Relaxed crystal structures

CmS (Fm-3m), relaxed in r2SCAN:
{"group": "Fm-3m", "cell": {"a": 5.628}, "sites": [["Cm", "4a", 0, 0, 0], ["S", "4b", 0.5, 0.5, 0.5]]}
